Relaxed structures: amorphous Ge31Sb14Se55

A learned potential made each cell by melting and quenching, and set its density. DFT then relaxed only the atoms.

A cell of the glass (Ge25Sb12Se45), relaxed in r2SCAN-D3:
82
Lattice="13.3541 0 0 0 13.3541 0 0 0 13.3541" pbc="T T T"
Ge 5.068 9.874 0.081
Se 0.004 7.571 0.3
Se 4.321 12.075 0.594
Ge 5.488 3.592 0.759
Se 7.86 2.58 0.872
Se 9.622 8.063 1.094
Ge 2.222 8.1 1.157
Se 1.986 3.107 1.35
Ge 0.687 1.058 1.452
Se 11.913 11.04 1.633
Ge 12.993 4.376 1.666
Se 3.296 6.117 1.763
Ge 11.826 8.622 1.763
Se 7.956 12.397 1.91
Se 11.963 2.082 2.187
Se 5.86 9.157 2.239
Se 6.74 5.698 2.858
Se 2.119 9.57 3.015
Ge 9.718 11.021 3.089
Sb 4.225 11.267 3.05
Se 5.284 1.059 3.19
Se 10.207 5.055 3.362
Sb 8.741 7.21 3.445
Sb 1.603 12.957 3.444
Ge 4.73 7.155 3.527
Ge 7.431 0.354 3.875
Se 12.242 8.373 4.077
Ge 12.838 11.314 4.105
Se 10.909 13.004 4.245
Se 8.806 2.184 4.419
Se 0.418 4.759 4.415
Ge 12.589 2.517 4.737
Sb 4.595 3.134 4.667
Ge 11.863 6.113 4.652
Se 1.591 1.713 4.845
Se 7.534 11.972 5.543
Sb 7.218 3.768 5.753
Ge 9.767 12.364 6.297
Se 4.116 12.765 6.323
Se 4.079 5.453 6.571
Se 6.093 8.866 6.593
Se 11.132 6.622 6.834
Se 1.188 10.238 6.763
Se 10.681 10.237 6.848
Ge 4.639 1.636 6.933
Ge 4.035 10.44 7.147
Sb 10.535 4.114 7.287
Ge 1.279 7.873 7.605
Se 12.862 0.124 7.68
Se 6.86 2.072 7.731
Ge 12.673 11.102 7.92
Ge 2.18 4.585 7.989
Sb 10.423 0.705 8.279
Sb 4.184 7.464 8.307
Sb 8.003 8.494 8.322
Se 3.138 2.301 8.678
Se 12.498 3.647 8.884
Se 7.058 6.145 8.964
Ge 9.183 5.089 9.354
Se 4.266 10.379 9.624
Se 7.354 12.379 9.611
Se 0.624 8.298 10
Ge 6.595 10.129 9.983
Sb 5.119 3.932 10.299
Se 3.04 5.521 10.3
Ge 9.637 12.317 10.274
Sb 12.879 10.527 10.511
Se 10.473 6.571 10.616
Se 8.707 3.147 10.727
Ge 12.697 5.463 10.691
Se 10.283 10.05 10.65
Ge 11.06 2.089 10.872
Sb 1.802 2.698 12.069
Se 4.492 2.079 12.158
Se 7.091 9.637 12.277
Se 10.058 0.123 12.389
Se 6.176 5.367 12.417
Se 12.177 3.65 12.457
Se 3.174 8.855 12.471
Se 0.822 0.322 12.554
Ge 8.582 4.593 12.844
Ge 7.593 0.396 13.009

A cell of the glass (Ge25Sb10Se43), relaxed in r2SCAN-D3:
78
Lattice="13.1197 0 0 0 13.1197 0 0 0 13.1197" pbc="T T T"
Se 5.108 9.364 0.13
Se 3.308 12.486 0.261
Se 6.797 5.968 0.73
Se 12.612 2.835 0.818
Ge 4.738 7.144 0.843
Se 12.844 6.52 1.03
Ge 3.084 10.252 1.548
Ge 11.205 10.514 1.504
Sb 10.978 4.754 1.578
Ge 6.52 0.584 1.691
Se 13.037 12.023 1.767
Se 8.028 2.478 1.926
Se 7.718 11.569 1.921
Se 3.98 3.347 2.018
Ge 12.049 8.312 2.391
Sb 3.967 0.307 2.843
Sb 0.788 3.659 3.046
Se 3.886 7.247 3.04
Se 9.882 7.648 3.193
Ge 9.734 11.573 3.262
Ge 4.693 5.036 3.721
Se 4.257 11.076 3.658
Se 10.237 0.733 3.81
Se 11.561 4.222 4.043
Sb 0.923 8.816 4.175
Se 0.986 1.398 4.294
Se 6.612 2.695 4.837
Ge 7.122 5.129 4.797
Se 12.684 10.834 5.154
Ge 3.224 2.017 5.387
Se 3.021 4.488 5.379
Ge 8.544 11.01 5.374
Se 7.541 8.868 5.546
Se 6.771 12.561 5.47
Ge 9.801 7.937 5.562
Se 0.114 7.016 5.897
Sb 11.385 0.563 6.096
Se 3.747 9.292 6.542
Se 9.958 5.77 6.643
Ge 7.364 1.46 6.694
Ge 11.302 9.631 6.684
Se 6.138 5.678 7.083
Se 9.636 2.195 7.248
Se 9.91 11.525 7.342
Sb 4.502 12.169 7.723
Se 2.458 1.674 7.782
Ge 0.155 2.773 7.773
Ge 13.042 8.371 7.881
Ge 8.17 6.211 8.138
Ge 2.165 9.412 8.294
Ge 5.398 8.6 8.409
Se 6.007 1.38 8.591
Se 1.213 4.815 8.719
Se 8.618 8.496 8.87
Ge 3.467 3.671 8.993
Se 2.043 11.647 9
Se 5.969 10.899 9.33
Se 12.277 7.028 9.701
Se 3.277 7.98 9.853
Ge 10.187 1.234 9.963
Se 12.72 1.689 10.022
Se 7.694 4.864 10.165
Ge 10.471 8.393 10.405
Se 11.171 10.646 10.589
Ge 0.541 3.852 11.175
Ge 3.53 10.169 11.209
Se 2.743 2.537 11.32
Sb 9.784 3.69 11.254
Ge 7.278 7.128 11.629
Se 6.437 0.75 12.347
Se 1.289 9.553 12.3
Se 9.595 7.544 12.432
Se 3.213 6.021 12.541
Sb 0.812 12.049 12.458
Sb 9.402 11.071 12.576
Se 10.348 0.41 12.678
Sb 4.68 3.903 12.662
Ge 8.447 1.96 12.781

A cell of the glass (Ge25Sb12Se45), relaxed in r2SCAN-D3:
82
Lattice="13.3541 0 0 0 13.3541 0 0 0 13.3541" pbc="T T T"
Se 2.347 2.66 0.404
Ge 12.968 11.637 0.812
Se 6.598 2.566 1.027
Se 12.842 4.911 1.413
Se 13.305 9.008 1.48
Ge 4.281 9.627 1.499
Se 6.068 6.191 1.56
Ge 3.022 11.711 1.696
Ge 7.465 8.108 1.771
Ge 10.989 8.82 2.082
Se 4.485 0.152 2.17
Ge 1.133 3.422 2.285
Se 6.39 10.112 2.486
Se 3.15 8.025 2.783
Se 10.087 10.935 2.757
Se 9.304 5.056 2.962
Ge 9.335 7.413 3.315
Se 0.391 1.495 3.42
Ge 11.603 4.806 3.41
Se 2.492 4.83 3.586
Se 10.076 1.446 3.701
Ge 1.128 9.155 3.695
Se 1.723 11.547 3.661
Se 6.884 0.454 4.509
Ge 11.975 2.655 4.477
Se 12.527 6.467 4.746
Sb 11.654 11.769 4.797
Se 5.702 4.498 5.233
Sb 3.471 3.157 5.294
Ge 5.217 7.143 5.613
Se 9.119 8.078 5.62
Ge 8.926 0.795 5.654
Se 6.638 10.173 5.817
Se 2.778 7.411 6.174
Ge 5.978 12.447 6.19
Ge 3.336 10.143 6.272
Sb 12.277 9.396 6.445
Se 3.73 13.034 6.531
Se 9.886 12.242 6.634
Se 12.366 3.081 6.752
Ge 11.728 5.446 6.763
Se 0.484 13.215 7.039
Se 8.441 2.655 7.07
Ge 1.03 10.849 7.228
Sb 9.174 6.074 7.272
Se 3.05 4.036 7.743
Ge 5.683 4.282 7.788
Se 5.742 6.824 8.149
Se 12.942 6.588 8.424
Sb 6.761 9.92 8.392
Ge 3.115 6.571 8.47
Se 6.725 12.67 8.475
Se 10.906 9.791 8.731
Se 4.142 9.98 8.738
Ge 4.15 12.566 8.993
Ge 9.027 2.272 9.352
Ge 10.677 7.292 9.373
Sb 13.065 13.214 9.606
Se 1.113 10.95 9.688
Se 10.652 3.92 9.775
Se 9.671 0.067 9.968
Se 1.664 1.475 10.237
Se 7.027 2.885 10.5
Ge 12.646 9.447 10.72
Se 0.517 4.92 11.268
Se 7.74 6.548 11.434
Se 4.344 4.961 11.583
Se 2.195 8.212 11.821
Ge 0.686 2.646 12.026
Se 11.793 11.372 11.983
Sb 4.58 9.074 12.244
Se 6.617 12.357 12.241
Ge 11.011 4.238 12.281
Sb 9.037 13.254 12.491
Ge 5.674 6.626 12.578
Sb 8.349 8.767 12.606
Se 11.946 1.897 12.729
Sb 8.44 2.743 12.656
Sb 2.302 5.858 12.964
Sb 5.045 0.909 13.111
Se 1.822 12.006 13.06
Se 10.706 7.963 13.186

A cell of the glass (Ge25Sb12Se45), relaxed in r2SCAN-D3:
82
Lattice="13.3541 0 0 0 13.3541 0 0 0 13.3541" pbc="T T T"
Se 7.254 5.14 0.149
Se 10.208 7.533 0.547
Sb 2.208 11.235 0.455
Ge 10.347 13.044 0.641
Ge 4.342 9.697 0.956
Ge 7.574 10.974 0.975
Se 3.981 0.395 1.052
Sb 10.569 3.462 1.279
Ge 4.132 7.214 1.331
Se 12.562 13.086 1.441
Sb 3.596 3.306 1.716
Ge 8.775 8.845 1.909
Ge 7.309 1.216 2.049
Ge 6.208 6.038 2.081
Se 2.263 5.978 2.266
Sb 12.063 7.478 2.555
Se 9.002 12.686 2.577
Ge 12.016 1.673 2.743
Se 1.495 10.293 2.897
Se 5.528 10.532 2.896
Ge 4.53 12.764 3.151
Se 8.821 2.873 3.254
Se 5.528 4.104 3.31
Se 7.629 7.343 3.438
Se 10.673 9.565 3.421
Se 0.792 2.378 3.594
Se 10.774 5.662 3.893
Se 6.09 0.762 4.238
Ge 2.372 12.087 4.22
Ge 10.268 1.139 4.497
Ge 2.332 6.513 4.674
Se 4.488 7.446 5.073
Se 0.366 7.731 5.145
Sb 0.736 0.561 5.436
Se 7.396 11.148 5.562
Sb 12.41 4.997 5.826
Ge 4.877 5.092 6.124
Sb 10.813 9.187 6.128
Se 3.578 10.976 6.108
Se 11.063 11.748 6.124
Se 2.339 4.712 6.153
Se 10.825 2.768 6.402
Se 8.03 5.431 6.444
Se 2.942 1.445 6.467
Ge 8.748 12.953 6.452
Ge 8.27 2.89 6.578
Sb 7.967 8.953 6.689
Sb 2.983 8.653 7.636
Ge 3.713 12.877 7.618
Se 11.296 6.117 7.932
Se 5.941 13.305 8.053
Se 0.689 9.794 8.456
Ge 7.281 5.283 8.668
Ge 11.384 12.022 8.744
Se 4.905 5.543 8.801
Se 13.182 2.683 8.908
Se 8.912 12.56 9.019
Se 4.757 9.605 9.123
Se 7.942 3.001 9.228
Se 10.913 9.543 9.378
Sb 8.294 9.95 9.389
Ge 12.464 4.874 9.528
Ge 5.603 1.834 9.69
Se 2.685 12.886 9.849
Se 1.305 5.832 10.029
Se 8.141 6.925 10.104
Sb 2.046 3.249 10.163
Ge 1.266 10.965 10.379
Ge 5.582 7.543 10.523
Se 12.883 12.134 11.436
Se 6.497 0.508 11.627
Se 11.451 5.081 11.607
Ge 11.725 9.943 11.938
Se 1.922 9.325 11.955
Ge 4.743 12.313 11.96
Ge 0.451 5.49 12.501
Se 3.754 6.337 12.486
Se 9.655 11.298 12.528
Se 1.306 3.065 12.635
Sb 5.068 4.083 12.63
Se 5.997 9.685 12.559
Se 9.809 1.718 12.902

A cell of the glass (Ge25Sb10Se44), relaxed in r2SCAN-D3:
79
Lattice="13.1791 0 0 0 13.1791 0 0 0 13.1791" pbc="T T T"
Se 4.53 2.421 0.229
Ge 10.15 2.994 0.242
Sb 3.847 6.259 0.156
Se 11.239 8.945 0.206
Se 7.854 11.019 0.597
Ge 9.155 5.943 0.903
Se 4.757 8.633 0.88
Se 6.88 4.96 1.12
Se 10.942 0.78 1.24
Ge 2.645 11.968 1.291
Se 1.254 10.069 1.451
Ge 9.472 9.726 1.678
Se 1.489 0.725 2.078
Se 7.305 1.062 2.278
Ge 3.426 2.138 2.341
Se 2.499 6.26 2.405
Se 10.03 3.941 2.643
Se 4.575 11.558 2.627
Se 8.695 7.762 2.767
Sb 7.538 3.553 3.17
Ge 5.141 0.641 3.286
Ge 12.136 12.308 3.405
Se 12.571 7.862 3.5
Se 0.315 3.806 3.657
Se 9.967 10.939 3.654
Sb 2.903 4.245 4.024
Ge 10.315 8.519 4.671
Se 11.149 0.821 4.979
Se 2.767 8.992 4.957
Ge 0.399 8.919 5.318
Se 5.608 6.374 5.407
Ge 2.345 12.046 5.42
Ge 12.969 2.22 5.466
Se 5.423 0.885 5.614
Se 13.065 11.231 5.637
Ge 7.519 12.69 5.609
Se 6.134 10.531 5.746
Ge 12.8 5.559 5.787
Se 1.967 1.384 5.914
Ge 7.949 8.869 6.13
Ge 3.598 7.253 6.331
Se 2.129 5.418 6.624
Se 9.468 6.077 6.728
Se 12.229 3.537 7.267
Se 12.968 7.979 7.501
Sb 8.518 2.62 7.598
Sb 6.9 6.922 7.658
Se 9.462 9.822 7.938
Se 2.696 11.556 7.942
Ge 10.586 7.741 8.034
Ge 5.02 10.537 8.007
Se 6.018 3.184 8.15
Se 8.14 13.111 8.077
Se 4.235 8.168 8.439
Sb 3.455 0.85 8.571
Sb 12.598 11.969 9.241
Ge 5.999 12.855 9.446
Se 0.921 1.043 9.68
Se 9.212 3.475 9.906
Sb 1.5 5.63 9.978
Se 3.37 3.729 10.282
Se 10.979 7.085 10.251
Se 6.043 10.523 10.48
Sb 6.609 3.57 10.617
Sb 12.535 3.788 10.631
Se 0.469 10.174 10.784
Se 10.797 12.935 10.807
Ge 9.736 9.111 11.083
Se 7.032 0.993 11.315
Se 7.895 7.568 11.93
Ge 1.324 1.03 12.121
Se 1.699 7.085 12.136
Se 3.09 12.414 12.116
Ge 2.333 3.381 12.498
Ge 6.516 9.378 12.629
Ge 12.242 13.137 12.677
Ge 12.849 10.749 12.96
Ge 5.479 0.109 13.062
Se 12.293 4.196 13.16

A cell of the glass (Ge25Sb12Se44), relaxed in r2SCAN-D3:
81
Lattice="13.2963 0 0 0 13.2963 0 0 0 13.2963" pbc="T T T"
Ge 9.779 0.938 0.211
Ge 1.879 7.118 0.363
Se 8.393 11.001 0.385
Se 7.325 1.432 0.914
Se 2.872 2.951 0.97
Sb 5.957 11.712 1.082
Se 0.018 5.544 1.564
Se 0.196 9.186 1.933
Se 3.594 6.853 2.084
Se 2.381 12.406 2.076
Sb 13.174 11.843 2.213
Ge 1.082 3.569 2.416
Se 12.728 1.808 2.56
Ge 8.608 10.322 2.642
Ge 7.283 5.858 2.699
Se 9.887 8.311 2.741
Ge 7.409 2.587 2.971
Se 9.245 4.146 3.034
Se 5.621 4.08 3.208
Se 6.336 9.994 3.221
Sb 2.568 8.904 3.357
Ge 12.739 7.236 3.612
Se 9.787 12.145 3.562
Se 3.983 0.93 4.385
Se 1.815 4.246 4.533
Ge 0.015 1.004 4.788
Se 0.021 11.909 4.81
Se 7.696 1.373 5.076
Ge 9.564 7.732 5.064
Se 7.392 6.732 5.195
Se 1.306 7.607 5.161
Ge 2.155 2.082 5.442
Ge 8.809 4.542 5.566
Se 10.923 5.929 5.735
Ge 5.73 11.469 5.728
Ge 5.547 1.62 6.035
Se 3.388 10.5 5.985
Sb 9.029 11.674 5.997
Se 11.473 1.753 6.132
Se 10.397 9.466 6.423
Se 4.997 3.646 7.071
Se 6.673 9.748 7.316
Sb 11.316 12.808 7.433
Ge 4.444 9.239 7.634
Se 4.111 6.916 7.726
Ge 2.959 2.547 7.756
Se 5.386 13.267 7.757
Se 0.583 9.544 8.075
Se 1.579 4.373 8.63
Ge 11.812 8.07 8.783
Se 8.186 1.626 8.899
Ge 3.446 0.579 9.353
Sb 2.329 7.241 9.54
Ge 10.482 0.963 9.57
Ge 7.807 12.474 9.553
Se 0.335 13.216 9.731
Se 3.431 9.991 9.752
Ge 13.23 10.853 9.927
Sb 11.289 3.559 10.046
Se 10.909 10.11 9.954
Se 7.19 5.061 10.152
Sb 9.896 6.267 10.455
Se 7.142 8.827 10.707
Se 4.2 2.452 10.934
Ge 2.245 3.815 10.936
Ge 7.409 2.744 11.108
Ge 5.386 10.273 11.149
Se 12.496 7.051 11.208
Se 5.953 12.594 11.32
Se 9.723 12.776 11.396
Se 3.332 5.868 11.72
Se 0.662 10.324 12.09
Se 9.744 3.134 12.208
Sb 13.188 3.332 12.183
Sb 13.259 0.462 12.302
Ge 11.725 9.165 12.335
Sb 6.749 5.465 12.686
Se 9.202 6.572 12.971
Ge 7.063 8.132 13.131
Sb 2.732 0.528 13.212
Se 4.451 9.822 13.257
